Relaxed structures: amorphous Si50Y26Ba24 oxynitride with 14% N

A learned potential made each cell by melting and quenching, and DFT then relaxed it at 0 K.

A cell of the glass, with its volume free (Ba9N8O50Si19Y10), relaxed in r2SCAN+rVV10:
96
Lattice="11.2236 0 0 0 11.2236 0 0 0 11.2236" pbc="T T T"
Ba 3.279 2.783 0.054
O 2.584 7.561 0.161
Y 4.159 9.351 0.153
Si 2.899 5.923 0.341
O 0.497 2.556 0.394
O 9.157 3.727 0.384
Y 9.75 1.386 0.605
N 4.52 5.504 0.747
O 2.735 11.078 0.723
O 5.447 0.154 0.78
Ba 6.738 3.813 0.977
O 10.85 10.73 1.056
Si 5.317 6.923 1.309
O 1.941 5.504 1.64
O 6.703 6.425 2.108
Si 2.687 0.413 2.248
N 4.357 8.058 2.191
Si 5.688 0.497 2.382
O 2.555 1.993 2.412
O 0.282 8.503 2.476
Si 0.045 10.129 2.507
Ba 10.838 4.1 2.595
Y 2.171 7.47 2.596
O 9.608 1.761 2.749
O 5.943 2.057 2.694
O 4.165 11.203 2.931
N 6.727 10.556 2.98
O 1.587 10.707 3.051
O 8.171 4.48 3.182
Si 7.154 5.71 3.547
N 10.317 10.482 3.837
Ba 3.643 3.882 3.9
Y 4.992 9.235 3.888
Si 9.761 0.839 4.104
O 5.922 4.87 4.186
O 7.771 6.828 4.524
Si 7.249 10.891 4.526
O 2.216 6.539 4.555
Ba 10.116 7.899 4.733
Y 7.181 3.02 4.779
O 10.652 5.173 4.859
N 8.251 0.929 4.986
O 10.877 1.497 5.116
O 5.004 7.602 5.355
O 7.516 9.522 5.363
O 5.69 11.163 5.368
O 3.136 9.433 5.476
O 3.024 1.157 5.557
Y 1.133 10.951 5.572
O 5.238 2.463 5.655
Si 4.588 1.021 5.989
Si 2.254 6.131 6.107
O 2.861 4.659 6.348
Si 10.865 5.049 6.424
Y 6.973 7.608 6.41
Si 4.007 8.405 6.398
O 8.448 3.566 6.573
O 11.026 9.335 6.715
O 0.773 6.219 6.809
O 0.173 3.646 7.037
O 3.056 7.226 7.081
Y 10.008 1.841 7.201
Y 2.272 2.665 7.282
O 9.619 5.711 7.321
O 0.915 0.88 7.357
O 6.936 5.675 7.439
Y 7.194 10.789 7.409
N 5.162 9.014 7.48
Si 8.267 4.792 7.62
N 4.617 0.613 7.723
O 8.46 8.685 7.744
O 9.319 11.056 7.82
O 7.002 1.717 7.933
Si 9.894 9.515 7.873
O 4.484 3.225 8.379
Si 5.499 1.977 8.464
Si 4.676 10.248 8.545
Ba 4.68 5.744 8.785
O 8.333 4.357 9.207
O 10.49 9.176 9.347
O 1.712 2.608 9.354
Ba 0.593 6.927 9.396
O 3.334 9.856 9.363
O 10.373 1.884 9.528
N 6.045 10.4 9.595
O 10.948 4.452 9.83
Ba 1.06 11.009 9.797
Si 0.291 2.924 10.05
O 5.674 1.851 10.151
O 2.513 5.205 10.178
Si 9.416 4.769 10.391
Si 6.375 0.426 10.655
O 9.395 6.331 10.725
Ba 8.292 8.662 10.858
O 7.887 0.561 11.128
O 5.808 7.791 11.211

A cell of the glass, with its volume free (Ba9N8O50Si19Y10), relaxed in r2SCAN+rVV10:
96
Lattice="11.3761 0 0 0 11.3761 0 0 0 11.3761" pbc="T T T"
O 4.332 6.046 0.018
O 6.102 3.338 0.085
O 0.219 8.871 0.153
O 6.929 0.861 0.467
Ba 5.329 10.097 0.456
Si 5.67 1.89 0.621
Y 6.389 5.313 0.836
N 3.198 8.44 0.848
Y 0.947 10.927 0.77
O 0.433 6.34 1.06
O 7.787 9.543 1.079
O 2.39 1.14 1.39
Si 11.355 7.851 1.395
O 9.836 7.975 1.975
Si 8.239 8.424 2.104
N 5.114 1.836 2.212
O 7.312 7.086 2.168
O 8.221 4.396 2.263
Ba 2.414 4.661 2.253
Si 2.68 8.502 2.39
O 0.017 10.998 2.614
N 5.084 4.798 2.708
O 0.994 8.292 2.652
O 9.062 1.97 3.031
Ba 7.182 0.239 3.13
O 2.828 9.968 3.053
Si 5.135 3.205 3.268
Si 8.215 3.298 3.418
O 3.226 7.312 3.432
Y 3.445 0.732 3.474
O 5.765 8.95 3.625
O 8.34 9.071 3.655
Y 5.504 6.679 3.802
Ba 9.429 6.221 3.927
Y 10.965 1.228 3.976
O 3.742 2.907 4.143
N 6.653 2.9 4.106
Y 0.883 9.897 4.414
O 11.308 3.58 4.455
Si 7.024 8.854 4.642
O 1.64 0.644 4.728
O 4.918 0.228 5.052
N 8.715 3.847 5.098
O 1.973 5.632 5.087
Si 2.867 6.996 5.063
O 10.469 10.738 5.146
O 7.141 7.344 5.222
Si 7.225 3.163 5.672
Si 10.274 3.413 5.696
O 4.317 6.751 5.687
O 1.886 8.129 5.736
O 6.912 10.04 5.776
O 10.372 1.869 6.127
O 10.199 7.225 6.095
Ba 2.278 2.874 6.216
Si 5.416 10.711 6.289
O 7.577 1.767 6.472
O 6.219 4.059 6.572
Y 0.707 6.279 6.773
O 4.465 9.578 6.891
O 10.765 4.291 7.002
Y 9.722 11.318 7.034
O 5.829 0.248 7.622
Si 9.76 7.795 7.561
Ba 5.998 7.433 7.732
O 9.117 9.252 7.696
Si 7.02 1.281 7.962
O 4.008 3.208 8.042
Si 5.516 3.784 8.049
O 8.686 6.704 8.233
O 11.263 7.741 8.305
O 0.066 11.232 8.398
Ba 2.485 9.627 8.451
N 1.33 4.962 8.576
O 8.278 0.646 8.723
O 6.539 2.649 8.71
Si 11.273 4.074 8.654
O 5.353 5.192 8.793
O 0.012 2.456 8.951
Si 0.396 0.958 9.569
Y 3.327 4.731 9.673
N 10.18 4.823 9.664
Si 8.969 6.019 9.761
O 2.544 7.086 9.859
O 4.769 8.425 10.042
N 1.964 0.698 10.151
Y 0.365 6.595 10.192
Ba 9.229 9.888 10.335
O 7.662 5.434 10.444
O 9.619 7.277 10.558
Ba 8.648 2.7 10.81
O 10.777 0.636 10.862
Si 3.735 7.502 10.922
O 4.445 1.235 11.056
Si 2.851 1.663 11.243
O 2.689 3.285 11.197

A cell of the glass, with its volume free (Ba10N9O53Si20Y11), relaxed in r2SCAN+rVV10:
103
Lattice="11.5873 0 0 0 11.5873 0 0 0 11.5873" pbc="T T T"
O 0.35 10.145 0.129
O 3.225 10.098 0.267
Si 4.674 10.769 0.421
Ba 9.638 11.316 0.42
O 1.207 2.785 0.501
Y 6.26 7.266 0.472
O 5.988 9.771 0.546
Si 7.331 4.104 0.77
Si 2.574 1.934 0.883
Si 11.173 2.702 0.902
O 8.688 5.062 0.944
O 6.01 5.008 1.159
O 3.638 3.111 1.309
O 11.056 4.233 1.54
O 4.895 0.266 1.599
Ba 2.069 5.266 1.709
O 7.166 2.847 1.766
Y 1.644 9.811 1.874
N 2.259 0.777 2.083
O 10.893 1.623 2.08
Si 9.787 5.13 2.145
O 10.547 6.607 2.226
O 9.564 9.465 2.209
O 6.171 7.706 2.501
Si 3.718 0.207 2.784
O 1.278 7.704 2.762
Y 5.17 3.519 2.886
O 3.559 10.22 3.139
Ba 7.024 9.837 3.336
O 0.217 10.54 3.329
Si 11.532 7.096 3.511
Ba 8.637 1.97 3.649
N 9.173 4.699 3.605
Si 10.354 9.801 3.583
Y 0.526 1.143 3.87
N 4.327 1.381 3.863
O 3.863 4.982 3.873
Ba 4.187 7.701 4
O 10.755 8.318 4.318
N 0.228 5.718 4.471
N 9.435 10.869 4.5
O 6.436 2.568 4.748
O 2.024 2.843 4.703
O 10.977 2.994 4.653
Si 10.484 4.589 4.671
Si 3.118 1.732 5.06
O 2.292 0.344 5.163
Si 5.49 1.305 5.214
O 6.136 8.637 5.462
Y 2.306 4.861 5.707
N 5.948 11.383 5.698
Ba 7.223 5.259 5.951
Si 9.839 11.522 5.969
O 11.425 0.46 6.082
O 9.758 4.678 6.155
O 9.022 1.308 6.297
N 4.253 2.029 6.269
O 3.084 6.864 6.401
Si 5.721 9.853 6.459
Y 10.705 2.771 6.869
O 4.077 9.372 6.901
Y 1.758 10.949 7.007
O 0.658 4.525 7.104
Ba 10.956 6.882 7.151
O 9.623 10.465 7.231
Si 3.144 8.087 7.458
Si 4.471 3.008 7.62
O 1.683 8.813 7.628
O 5.865 3.795 7.691
O 6.582 9.894 7.828
O 3.152 3.904 7.88
O 8.376 6.444 7.921
Ba 7.27 0.913 8.234
O 9.264 2.922 8.682
Si 10.339 10.591 8.7
O 0.329 10.813 8.651
O 2.89 11.439 8.842
O 4.634 1.91 8.916
O 0.132 2.243 8.861
Y 7.895 8.338 8.88
O 3.479 7.539 8.986
Y 1.076 4.239 9.154
O 9.793 0.426 9.373
O 10.003 9.171 9.384
Si 10.281 2.032 9.627
Y 8.807 5.084 9.635
O 10.94 5.556 9.577
Si 3.915 0.699 9.735
O 5.986 8.49 10.006
Y 1.71 9.854 10.124
O 7.771 10.476 10.216
O 2.443 5.384 10.386
Si 2.967 6.931 10.447
Si 6.269 10.011 10.431
N 5.125 11.313 10.424
Ba 4.746 4.141 10.515
O 8.161 7.005 10.675
O 7.276 3.847 10.762
O 1.701 7.818 10.935
O 3.115 1.416 10.984
N 10.187 2.383 11.219
Ba 10.615 7.669 11.44
O 4.152 6.816 11.539

A cell of the glass, with its volume free (Ba9N8O52Si20Y10), relaxed in r2SCAN+rVV10:
99
Lattice="11.348 0 0 0 11.348 0 0 0 11.348" pbc="T T T"
Ba 7.99 1.392 0.09
Si 8.859 4.624 0.07
Y 3.601 11.186 0.06
Y 5.25 4.359 0.36
O 3.023 2.295 0.543
O 7.322 5.073 0.623
N 10.692 11.004 0.925
Si 6.049 9.745 1.134
O 4.4 9.604 1.289
Si 0.939 10.573 1.251
O 9.28 3.68 1.387
Ba 0.632 5.458 1.599
O 6.31 11.289 1.658
O 8.673 9.637 1.834
N 2.049 0.347 1.868
Si 2.18 1.994 1.98
O 0.874 2.915 2.119
O 3.987 4.669 2.177
O 6.499 8.522 2.22
Si 9.734 10.844 2.28
O 1.128 9.313 2.383
O 9.002 0.95 2.545
Ba 4.285 7.222 2.462
O 5.906 3.066 2.616
Y 7.702 4.707 2.954
O 3.33 2.276 3.137
Si 7.832 8.943 3.074
Y 10.248 2.747 3.22
Si 4.431 3.516 3.28
O 8.594 7.58 3.529
O 9.829 5.308 3.647
Y 7.053 1.138 3.675
N 10.315 10.307 3.744
Si 0.278 9.303 3.815
Ba 3.37 10.662 3.881
O 6.115 5.767 3.975
N -0.001 7.574 4.005
O 7.463 10.09 4.112
O 8.245 3.021 4.184
O 1.749 5.362 4.155
Si 9.82 6.791 4.303
O 2.705 7.784 4.577
Si 1.347 6.796 4.724
O 5.337 0.659 4.879
O 11.228 1.835 4.921
O 5.039 8.784 4.942
N 4.476 3.827 4.983
O 1.106 9.881 5.11
Si 5.494 5.171 5.359
Si 3.961 7.894 5.731
Y 10.063 11.223 5.803
O 8.046 0.604 5.889
O 4.376 6.305 5.925
O 9.503 6.79 5.895
Y 6.488 10.287 6.064
Y 4.272 1.787 6.328
Y 2.361 4.676 6.299
O 1.16 6.651 6.332
O 2.114 2.309 6.412
Si 0.454 2.366 6.374
O 6.534 4.944 6.56
O 0.21 3.938 6.705
O 7.591 8.485 6.655
O 10.17 9.191 6.847
Ba 8.245 3.04 6.965
Si 9.069 7.968 6.997
Y 1.054 8.774 7.056
N 3.462 8.504 7.188
O 4.276 11.097 7.153
O 10.865 1.406 7.313
O 5.711 2.164 7.944
Si 4.17 9.753 8.028
O 2.799 5.487 8.306
Ba 6.268 6.799 8.411
O 5.829 9.549 8.375
O 1.253 10.5 8.426
O 9.099 7.267 8.462
Ba 11.267 5.508 8.955
O 1.056 8.117 9.243
O 8.133 10.874 9.296
Si 5.262 1.744 9.414
O 3.59 1.574 9.545
O 3.466 9.741 9.518
Si 1.77 9.513 9.64
Ba 11.082 0.759 9.713
Si 6.678 10.276 9.655
O 5.645 0.229 9.946
O 1.154 2.831 9.931
Si 3.147 5.613 9.881
O 8.866 3.72 10.072
O 3.598 4.013 10.173
Si 2.661 2.718 10.334
O 4.583 6.196 10.44
O 5.891 2.652 10.579
O 1.891 5.889 10.837
Ba 9.396 8.543 10.788
N 6.678 9.296 10.988
N 1.622 10.176 11.129
O 9.846 5.92 11.337

A cell of the glass, with its volume free (Ba10N8O51Si19Y10), relaxed in r2SCAN+rVV10:
98
Lattice="11.3971 0 0 0 11.3971 0 0 0 11.3971" pbc="T T T"
Si 0.015 6.792 0.102
O 1.394 10.754 0.187
N 9.879 3.595 0.256
O 5.315 3.658 0.271
O 8.109 10.911 0.3
Si 11.35 2.712 0.437
O 5.994 8.022 0.513
Si 11.22 10.981 0.667
Ba 5.689 10.658 0.909
N 7.571 5.13 0.99
N 10.838 1.189 1.084
N 10.096 6.36 1.135
Si 9.245 4.871 1.187
O 1.26 6.619 1.237
O 1.079 3.487 1.35
Y 1.893 8.786 1.298
Si 6.52 3.872 1.38
O 7.293 2.457 1.66
Ba 2.567 1.377 1.812
O 10.891 9.843 1.779
Y 9.285 8.422 2.213
O 3.888 8.829 2.443
O 5.567 4.445 2.602
Y 0.555 5.108 2.664
O 9.556 4.354 2.776
Ba 5.799 7.157 3.058
O 1.958 10.38 3.117
O 4.437 11.325 3.091
O 7.393 9.212 3.191
O 2.473 5.662 3.347
Si 3.516 10.042 3.449
Ba 8.916 1.725 3.604
O 8.414 6.623 3.759
N 3.667 2.841 3.933
Si 4.943 3.886 3.999
Si 9.222 5.299 4.135
O 9.691 9.634 4.241
O 0.809 2.902 4.303
O 10.781 5.775 4.539
Si 8.079 9.797 4.578
O 6.291 3.195 4.671
O 4.575 5.271 4.833
O 7.541 11.327 4.836
Si 2.939 5.766 4.864
Si 2.343 2.915 4.959
O 3.743 9.711 5.042
Ba 0.467 11.332 5.146
N 8.859 4.087 5.285
Ba 4.999 0.834 5.424
O 2.243 4.45 5.712
N 2.826 7.158 5.676
Si 7.35 3.585 5.897
Y 11.222 4.113 6.015
O 2.413 1.725 6.052
Si 2.877 8.74 6.127
O 7.872 9.121 6.061
Ba 10.473 7.941 6.291
O 1.456 9.475 6.352
O 9.689 0.454 6.795
O 7.393 2.168 6.758
O 6.657 4.613 6.924
Y 7.689 10.989 7.276
O 3.917 8.793 7.444
Ba 4.613 6.097 7.536
O 11.031 2.668 7.583
O 11.255 5.52 7.626
O 5.437 10.998 7.77
Si 10.376 1.221 8.052
O 0.651 7.882 8.379
O 0.208 0.267 8.503
Si 4.369 10.004 8.482
O 2.383 5.718 8.645
Ba 2.393 1.786 8.712
Y 7.094 3.291 8.657
Si 0.881 6.311 8.702
O 2.982 10.661 8.975
O 9.236 1.8 9.146
O 8.362 9.984 9.09
O 4.83 3.206 9.166
Y 10.4 4.093 9.39
O 8.313 4.912 9.425
Y 0.968 9.787 9.415
O 5.125 9.277 9.767
O 5.422 6.595 9.923
N 0.236 5.783 10.194
O 6.652 1.821 10.344
O 0.6 2.692 10.338
Si 5.148 2.427 10.568
Si 8.845 9.911 10.617
Y 7.558 6.601 10.695
Si 4.891 7.931 10.712
O 10.378 10.566 10.66
O 4.059 1.391 11.093
Ba 2.913 5.161 11.078
O 0.339 8.325 11.086
O 3.35 7.894 11.168
Y 8.635 1.6 11.325
O 8.739 8.431 11.279

A cell of the glass, with its volume free (Ba9N9O52Si20Y11), relaxed in r2SCAN+rVV10:
101
Lattice="11.4245 0 0 0 11.4245 0 0 0 11.4245" pbc="T T T"
O 1.592 6.591 0.044
Si 9.375 1.326 0.181
Ba 5.464 2.104 0.214
O 9.973 2.941 0.188
Y 0.7 9.427 0.45
Si 0.121 6.417 0.769
Ba 8.083 5.11 1.084
N 10.707 7.782 1.077
Ba 1.033 1.828 1.251
O 5.294 6.485 1.703
Y 3.176 6.088 1.847
N 9.281 1.002 1.869
O 2.223 8.559 1.866
O 0.08 10.821 1.997
O 7.258 2.955 2.13
O 0.722 5.519 2.099
Ba 3.998 10.864 2.334
O 3.367 1.897 2.386
O 5.823 8.924 2.479
O 7.737 7.169 2.61
Si 7.813 1.544 2.665
O 6.702 0.33 2.773
Si 6.136 7.336 2.758
Si 10.176 11.265 2.789
O 9.106 10.027 2.978
Y 9.829 7.92 3.072
O 11.173 3.341 3.345
O 3.476 4.382 3.291
Si 11.343 4.937 3.447
O 9.929 5.711 3.547
Si 2.045 8.536 3.511
Si 3.481 2.756 3.745
N 3.161 7.311 3.945
Y 7.117 9.927 3.896
O 0.485 8.389 4.07
O 2.448 10.01 4.116
O 8.3 1.791 4.231
O 5.786 6.929 4.321
N 10.639 0.415 4.367
O 5.008 2.519 4.42
O 0.822 5.211 4.794
Ba 7.891 4.359 5.044
Si 4.461 7.695 5.038
N 2.427 2.631 5.07
Si 9.262 0.93 5.235
O 8.836 8.466 5.174
Y 2.915 5.063 5.294
O 5.111 9.212 5.321
Y 0.235 2.661 5.39
Y 0.869 10.545 5.487
O 8.324 11.019 5.68
Si 5.206 2.199 6.006
Si 8.992 9.608 6.295
O 9.725 1.875 6.437
O 6.718 2.336 6.405
N 3.926 6.836 6.396
Ba 11.389 7.223 6.355
O 4.432 0.878 6.572
O 10.1 4.793 6.717
O 10.514 9.814 6.781
O 4.433 3.493 6.904
O 1.741 9.143 7.016
O 0.938 0.658 7.093
O 6.639 5.078 7.174
Y 4.942 10.22 7.376
O 0.98 3.522 7.459
O 7.984 9.157 7.493
Y 2.637 1.877 7.572
Si 11.129 4.462 7.905
Si 5.441 4.359 7.969
Si 4.192 7.094 8.009
O 5.353 8.158 8.368
Ba 8.013 2.125 8.517
O 0.397 5.799 8.523
Ba 7.932 6.765 8.625
Si 2.107 9.122 8.595
N 4.357 5.548 8.734
O 6.455 10.95 8.677
O 9.057 11.146 8.702
Y 11.143 11.164 8.763
O 2.791 7.593 8.865
Si 7.83 10.129 8.884
N 3.25 10.313 8.939
O 10.235 3.789 9.153
N 5.863 3.674 9.485
O 0.74 9.303 9.505
O 3.166 1.492 9.675
Y 2.187 5.409 9.792
O 7.867 9.039 10.05
Si 5.216 5.091 10.235
Si 3.274 11.388 10.279
O 6.406 6.122 10.625
O 1.021 3.683 10.657
Si 10.862 3.905 10.669
O 10.598 0.57 10.811
O 7.913 1.397 10.985
Ba 5.62 8.767 11.048
O 4.617 11.184 11.199
O 3.97 4.944 11.301
O 10.558 5.388 11.304
O 2.063 11.135 11.36
